Relaxed structures from a DFT study of As on Si's site next to a vacancy of Si in SiC (P63mc); 4H polytype, on the quasi-cubic site of Si and the quasi-cubic site of Si

They can include metastable forms, forms that only their symmetry keeps from distorting, and reference structures, such as a clean host or a free molecule. Many lattices were held, and may come from another functional. Learned potentials proposed many of the starting structures, and made any amorphous part.

A supercell with the defect (1 As, 80 C and 78 Si atoms, charge -1, net moment 2 μB), relaxed in HSE06:
159
Lattice="-6.1558 10.6622 0 7.6948 -2.6655 -10.0772 -12.3116 -5.3311 0" pbc="T T T"
Si -0.007 -5.345 -10.062
Si -1.536 -2.661 -10.075
Si 4.626 -2.636 -10.074
Si -6.162 0.005 -10.065
Si -3.07 0.018 -10.068
Si -7.693 2.653 -10.064
C -6.154 -5.329 -8.191
C -3.076 -5.33 -8.189
C -7.696 -2.668 -8.186
C -4.614 -2.663 -8.188
C -1.536 -2.663 -8.185
C 1.539 -2.666 -8.189
C 4.616 -2.662 -8.187
C -9.237 -0.002 -8.188
C -6.164 -0.004 -8.181
C -3.074 0.002 -8.184
C 0 0 -8.189
C 3.078 -0.001 -8.189
C -10.777 2.664 -8.188
C -7.703 2.661 -8.181
C -1.541 2.666 -8.19
C 1.542 2.663 -8.185
C -6.155 5.335 -8.182
C -3.08 5.325 -8.159
C -0.001 5.33 -8.187
C -4.637 2.657 -8.061
Si -4.616 -6.219 -7.561
Si -6.154 -3.551 -7.56
Si -3.077 -3.553 -7.56
Si -0.003 -3.558 -7.555
Si -7.694 -0.888 -7.558
Si -4.618 -0.879 -7.563
Si -1.545 -0.883 -7.557
Si 1.536 -0.886 -7.559
Si 4.618 -0.884 -7.557
Si -9.233 1.776 -7.557
Si -6.136 1.788 -7.567
Si -3.117 1.796 -7.583
Si -0.008 1.779 -7.562
Si 3.077 1.776 -7.557
Si -7.693 4.435 -7.56
Si -4.64 4.388 -7.565
Si 1.54 4.439 -7.557
Si -3.08 7.116 -7.554
Si -0.001 7.106 -7.557
Si -1.53 4.423 -7.549
C -7.696 -6.219 -5.667
C -9.236 -3.557 -5.663
C -6.156 -3.554 -5.666
C -3.079 -3.555 -5.664
C -10.776 -0.89 -5.66
C -7.701 -0.892 -5.664
C -4.619 -0.884 -5.666
C -1.539 -0.891 -5.66
C 1.536 -0.891 -5.665
C -12.315 1.776 -5.664
C -9.24 1.774 -5.664
C -3.065 1.771 -5.657
C 0.001 1.776 -5.662
C -10.774 4.442 -5.668
C -7.692 4.439 -5.666
C -1.542 4.443 -5.658
C -4.618 4.46 -5.652
C -6.159 7.11 -5.66
C -3.081 7.108 -5.666
C -6.178 1.765 -5.649
Si -4.62 2.663 -5.07
Si -6.154 -5.33 -5.036
Si -7.695 -2.665 -5.045
Si -4.618 -2.658 -5.046
Si -1.541 -2.666 -5.039
Si -9.235 0.001 -5.039
Si -6.161 0.004 -5.041
Si -3.076 0.008 -5.043
Si -0.001 0 -5.04
Si 3.077 -0.003 -5.041
Si -10.772 2.666 -5.042
Si -7.695 2.66 -5.037
Si -1.542 2.66 -5.039
Si 1.539 2.664 -5.038
Si -9.229 5.327 -5.043
Si -6.154 5.332 -5.036
Si -3.084 5.331 -5.035
Si -0.002 5.333 -5.035
Si -4.62 7.996 -5.038
Si -1.541 7.998 -5.041
C -9.235 -5.337 -3.159
C -7.694 -2.666 -3.162
C -4.621 -2.659 -3.161
C -13.855 2.665 -3.161
C -10.769 2.666 -3.162
C -4.616 2.665 -3.158
C -12.307 5.333 -3.151
C -9.23 5.322 -3.166
C -10.77 -2.667 -3.146
C -12.309 0.003 -3.146
C -9.233 0 -3.149
C -6.157 -0.001 -3.147
C -3.076 0 -3.149
C 0.001 -0.001 -3.149
C -7.697 2.666 -3.146
C -1.534 2.669 -3.146
C -6.158 5.331 -3.146
C -3.074 5.332 -3.146
C -7.697 7.993 -3.147
C -4.618 7.994 -3.149
Si -10.766 -4.446 -2.515
Si -7.687 -4.448 -2.52
Si -12.307 -1.774 -2.517
Si -9.227 -1.778 -2.519
Si -6.158 -1.78 -2.546
Si -3.079 -1.777 -2.533
Si -13.848 0.895 -2.513
Si -10.77 0.897 -2.516
Si -7.694 0.891 -2.522
Si -4.615 0.892 -2.527
Si -1.536 0.892 -2.523
Si -15.386 3.554 -2.52
Si -12.309 3.56 -2.523
Si -9.235 3.558 -2.522
Si -6.153 3.553 -2.524
Si -3.078 3.553 -2.524
Si -10.76 6.221 -2.505
Si -7.701 6.212 -2.509
Si -4.616 6.216 -2.518
Si -6.156 8.883 -2.521
C -12.316 3.362 -0.69
C -14.012 6.304 -0.685
C -10.625 6.262 -0.711
C -10.784 -4.447 -0.619
C -12.304 -1.771 -0.622
C -9.23 -1.765 -0.621
C -6.171 -1.766 -0.635
C -13.855 0.879 -0.619
C -10.76 0.888 -0.62
C -7.689 0.89 -0.624
C -4.614 0.891 -0.625
C -1.534 0.899 -0.624
C -15.394 3.549 -0.624
C -3.076 3.55 -0.625
C -9.225 3.558 -0.626
C -6.149 3.553 -0.624
C -7.661 6.21 -0.614
C -4.604 6.217 -0.622
C -9.201 8.929 -0.624
C -6.155 8.886 -0.624
Si -13.844 -2.657 -0.004
Si -10.767 -2.668 -0.003
Si -12.306 0.009 -0.002
Si -6.155 0.016 0.001
Si -0.003 0 -0.001
Si -7.695 2.672 -0.005
Si -4.616 2.668 -0.003
Si -9.244 5.34 -0.012
Si -6.141 5.329 0
Si -3.075 5.326 -0.001
As -10.768 7.938 -0.018
Si -7.678 7.982 0
Si -4.614 7.993 -0.002

A supercell with the defect (1 As, 80 C and 78 Si atoms, charge -1), relaxed in HSE06:
159
Lattice="-6.1558 10.6622 0 7.6948 -2.6655 -10.0772 -12.3116 -5.3311 0" pbc="T T T"
Si -0.005 -5.34 -10.057
Si -1.535 -2.661 -10.074
Si 1.541 -2.649 -10.076
Si 4.625 -2.638 -10.074
Si -6.165 0.003 -10.062
Si -3.066 0.017 -10.064
Si -7.697 2.651 -10.061
C -6.154 -5.329 -8.192
C -3.076 -5.33 -8.189
C -7.695 -2.667 -8.187
C -4.614 -2.662 -8.188
C -1.536 -2.662 -8.185
C 1.539 -2.666 -8.19
C 4.616 -2.663 -8.187
C -9.236 -0.001 -8.188
C -6.162 -0.001 -8.181
C -3.075 0.005 -8.183
C 0 0.001 -8.189
C 3.078 0 -8.189
C -10.775 2.664 -8.188
C -7.7 2.661 -8.181
C -1.541 2.666 -8.189
C 1.542 2.663 -8.185
C -6.153 5.333 -8.181
C -3.08 5.324 -8.156
C -0.001 5.33 -8.187
C -4.633 2.659 -8.063
Si -4.616 -6.219 -7.562
Si -6.153 -3.551 -7.561
Si -3.077 -3.552 -7.56
Si -0.002 -3.559 -7.554
Si -7.692 -0.886 -7.558
Si -4.617 -0.878 -7.563
Si -1.545 -0.882 -7.557
Si 1.535 -0.886 -7.56
Si 4.618 -0.884 -7.559
Si -9.231 1.777 -7.557
Si -6.124 1.796 -7.566
Si -3.125 1.804 -7.579
Si -0.009 1.78 -7.561
Si 3.077 1.777 -7.558
Si -7.692 4.435 -7.56
Si -4.638 4.378 -7.561
Si 1.54 4.439 -7.557
Si -3.08 7.115 -7.554
Si 0 7.106 -7.558
Si -1.53 4.423 -7.548
C -7.696 -6.219 -5.668
C -9.235 -3.557 -5.664
C -6.156 -3.554 -5.667
C -3.08 -3.555 -5.664
C -10.776 -0.89 -5.661
C -7.701 -0.891 -5.665
C -4.619 -0.883 -5.666
C -1.539 -0.891 -5.66
C 1.536 -0.891 -5.666
C -12.315 1.776 -5.665
C -9.239 1.774 -5.665
C -3.062 1.768 -5.653
C 0.002 1.776 -5.662
C -10.774 4.442 -5.669
C -7.692 4.439 -5.665
C -1.542 4.443 -5.657
C -6.159 7.11 -5.659
C -3.081 7.108 -5.666
C -6.18 1.764 -5.646
C -4.619 4.464 -5.647
Si -4.62 2.663 -5.075
Si -6.155 -5.33 -5.039
Si -7.695 -2.664 -5.048
Si -4.618 -2.658 -5.046
Si -1.541 -2.666 -5.04
Si -9.234 0.001 -5.04
Si -6.162 0.005 -5.041
Si -3.076 0.008 -5.042
Si -0.002 0 -5.041
Si 3.076 -0.003 -5.044
Si -10.771 2.666 -5.045
Si -7.695 2.66 -5.037
Si -1.542 2.659 -5.038
Si 1.539 2.664 -5.039
Si -9.229 5.326 -5.043
Si -6.152 5.331 -5.034
Si -3.085 5.331 -5.034
Si -0.002 5.332 -5.036
Si -4.62 7.996 -5.039
Si -1.542 7.997 -5.044
C -9.236 -5.337 -3.162
C -7.694 -2.664 -3.165
C -4.621 -2.66 -3.161
C -9.233 0 -3.15
C -13.856 2.664 -3.163
C -10.768 2.666 -3.164
C -4.616 2.665 -3.159
C -12.308 5.332 -3.152
C -9.231 5.322 -3.166
C -10.77 -2.667 -3.147
C -12.309 0.003 -3.147
C -6.157 -0.002 -3.146
C -3.076 -0.001 -3.147
C 0.001 -0.001 -3.15
C -7.697 2.667 -3.145
C -1.533 2.669 -3.145
C -6.159 5.332 -3.144
C -3.074 5.333 -3.145
C -7.697 7.993 -3.147
C -4.618 7.995 -3.149
Si -10.767 -4.446 -2.517
Si -7.69 -4.446 -2.531
Si -12.307 -1.773 -2.517
Si -9.228 -1.778 -2.521
Si -6.158 -1.779 -2.547
Si -3.079 -1.777 -2.532
Si -13.848 0.894 -2.515
Si -10.769 0.897 -2.518
Si -7.694 0.892 -2.522
Si -4.615 0.893 -2.527
Si -1.537 0.891 -2.523
Si -15.386 3.554 -2.522
Si -12.31 3.556 -2.533
Si -9.235 3.558 -2.522
Si -6.153 3.553 -2.524
Si -3.079 3.553 -2.525
Si -10.761 6.221 -2.505
Si -7.702 6.212 -2.509
Si -4.616 6.216 -2.519
Si -6.157 8.883 -2.521
C -12.315 3.352 -0.7
C -14.023 6.311 -0.696
C -10.634 6.257 -0.709
C -10.783 -4.447 -0.621
C -12.304 -1.771 -0.622
C -9.23 -1.766 -0.623
C -6.171 -1.766 -0.635
C -13.854 0.88 -0.62
C -10.761 0.888 -0.622
C -7.689 0.89 -0.624
C -4.614 0.891 -0.625
C -1.533 0.898 -0.624
C -15.393 3.55 -0.625
C -9.225 3.558 -0.626
C -6.149 3.553 -0.624
C -3.076 3.551 -0.625
C -7.664 6.21 -0.614
C -4.605 6.218 -0.622
C -9.203 8.927 -0.624
C -6.155 8.886 -0.624
Si -13.844 -2.658 -0.004
Si -10.768 -2.668 -0.002
Si -12.306 0.008 -0.001
Si -0.003 0 0
Si -7.695 2.672 -0.004
Si -4.616 2.668 -0.003
Si -9.247 5.34 -0.009
Si -6.143 5.329 0
Si -3.075 5.326 -0.001
As -10.769 7.934 -0.014
Si -7.678 7.982 0
Si -4.615 7.993 -0.002
